Relaxed crystal structures

B (Cmce), relaxed in PBE:
{"group": "Cmce", "cell": {"a": 2.939, "b": 5.325, "c": 3.263}, "sites": [["B", "8f", 0, 0.1559, 0.09]]}

BeB4 (Fmm2), relaxed in PBE:
{"group": "Fmm2", "cell": {"a": 2.992, "b": 8.504, "c": 5.169}, "sites": [["Be", "4a", 0, 0, 0], ["B", "8c", 0, 0.1171, 0.3751], ["B", "8c", 0, 0.1761, 0.7079]]}

BeB4 (Cmc21), relaxed in PBE:
{"group": "Cmc2_1", "cell": {"a": 2.963, "b": 5.27, "c": 8.564}, "sites": [["Be", "4a", 0, 0.8907, 0.348], ["B", "4a", 0, 0.7796, -0.0189], ["B", "4a", 0, 0.0974, 0.056], ["B", "4a", 0, 0.5862, 0.1915], ["B", "4a", 0, 0.2534, 0.2535]]}
